Relaxed structures from a DFT study of the reaction Zn* + AlCl3(g) → [1 Al in Zn's place, with 1 Cl adsorbed]* + ZnCl2(g) at a top Zn atom (originally bonded to 3 O) on bare wurtzite ZnO(10-10)

They can include metastable forms and reference structures, such as a clean host or a free molecule. Learned potentials proposed many of the starting structures, and made any amorphous part.

A slab (AlClO64Zn63), relaxed in r2SCAN+rVV10 with the first 64 atoms held:
129
Lattice="12.232 0 0 -5.4269 10.9622 0 0 0 30" pbc="T T F"
O 2.527 0.332 6
O 8.643 0.332 6
O 4.228 3.072 6
O 10.344 3.072 6
O -0.187 5.813 6
O 5.929 5.813 6
O 1.514 8.554 6
O 7.63 8.554 6
Zn 0.992 1.289 6.344
Zn 7.108 1.289 6.344
Zn 2.693 4.03 6.344
Zn 8.809 4.03 6.344
Zn -1.722 6.77 6.344
Zn 4.394 6.77 6.344
Zn -0.02 9.511 6.344
Zn 6.096 9.511 6.344
Zn 3.892 1.382 6.815
Zn 10.008 1.382 6.815
Zn -0.522 4.123 6.815
Zn 5.593 4.123 6.815
Zn 1.179 6.863 6.815
Zn 7.295 6.863 6.815
Zn -3.236 9.604 6.815
Zn 2.88 9.604 6.815
O 5.562 0.35 6.964
O 11.678 0.35 6.964
O 1.147 3.091 6.964
O 7.263 3.091 6.964
O 2.848 5.832 6.964
O 8.964 5.832 6.964
O -1.566 8.572 6.964
O 4.55 8.572 6.964
O 3.349 1.715 8.765
O 9.465 1.715 8.765
O -1.066 4.455 8.765
O 5.05 4.455 8.765
O 0.635 7.196 8.765
O 6.751 7.196 8.765
O -3.779 9.936 8.765
O 2.336 9.936 8.765
Zn 6.102 0.01 8.878
Zn 12.218 0.01 8.878
Zn 1.687 2.75 8.878
Zn 7.803 2.75 8.878
Zn 3.389 5.491 8.878
Zn 9.505 5.491 8.878
Zn -1.026 8.231 8.878
Zn 5.09 8.231 8.878
Zn 3.021 0.02 9.675
Zn 9.136 0.02 9.675
Zn 4.722 2.76 9.675
Zn 10.838 2.76 9.675
Zn 0.307 5.501 9.675
Zn 6.423 5.501 9.675
Zn 2.008 8.242 9.675
Zn 8.124 8.242 9.675
O 0.285 1.722 9.758
O 6.401 1.722 9.758
O 1.986 4.463 9.758
O 8.102 4.463 9.758
O -2.428 7.203 9.758
O 3.688 7.203 9.758
O -0.727 9.944 9.758
O 5.389 9.944 9.758
O 2.483 0.329 11.577
O 8.614 0.349 11.563
Zn 0.814 1.388 11.639
Zn 6.932 1.389 11.644
O 4.194 3.09 11.568
O 10.315 3.083 11.56
Zn 2.517 4.134 11.638
Zn 8.629 4.11 11.63
O -0.218 5.829 11.562
O 5.91 5.848 11.577
Zn -1.895 6.87 11.631
Zn 4.221 6.876 11.641
O 1.49 8.571 11.56
O 7.591 8.575 11.553
Zn -0.181 9.623 11.631
Zn 5.915 9.615 11.644
Zn 3.889 1.37 12.441
Zn 10.018 1.373 12.448
Zn -0.526 4.121 12.443
Zn 5.6 4.128 12.442
Zn 1.176 6.864 12.444
Zn 2.888 9.598 12.448
O 5.554 0.351 12.548
O 1.138 3.089 12.544
O 7.252 3.085 12.547
O 2.84 5.831 12.546
O 8.958 5.811 12.507
Zn 7.323 6.876 12.457
O -1.56 8.575 12.508
Zn -3.24 9.571 12.46
O 11.684 0.342 12.562
O 4.552 8.562 12.564
O 9.448 1.755 14.345
O 2.296 9.934 14.345
O 3.334 1.686 14.361
O -1.078 4.475 14.361
O 5.071 4.484 14.361
Zn 9.474 5.5 14.444
O 0.616 7.199 14.361
O 6.872 7.302 14.403
Zn -1.048 8.248 14.445
O -3.817 9.786 14.405
Zn 6.057 0.015 14.505
Zn 1.679 2.752 14.483
Zn 7.772 2.783 14.506
Zn 3.382 5.492 14.484
Zn 5.097 8.249 14.519
Zn 6.778 10.954 14.518
Zn -1.221 2.659 14.969
Zn 4.869 2.671 14.966
Zn 0.489 5.388 14.967
Zn 6.582 5.471 15.005
Zn 2.182 8.131 14.97
Zn -2.303 10.857 15.008
Zn 3.815 10.919 14.953
O -2.579 7.295 15.062
O 0.318 1.695 15.291
O 6.409 1.712 15.301
O 2.025 4.435 15.305
O 8.111 4.482 15.299
O 3.729 7.179 15.293
Al -4.037 8.201 15.253
O -0.741 9.92 15.301
O 5.35 9.966 15.27
Cl 7.664 8.527 17.279
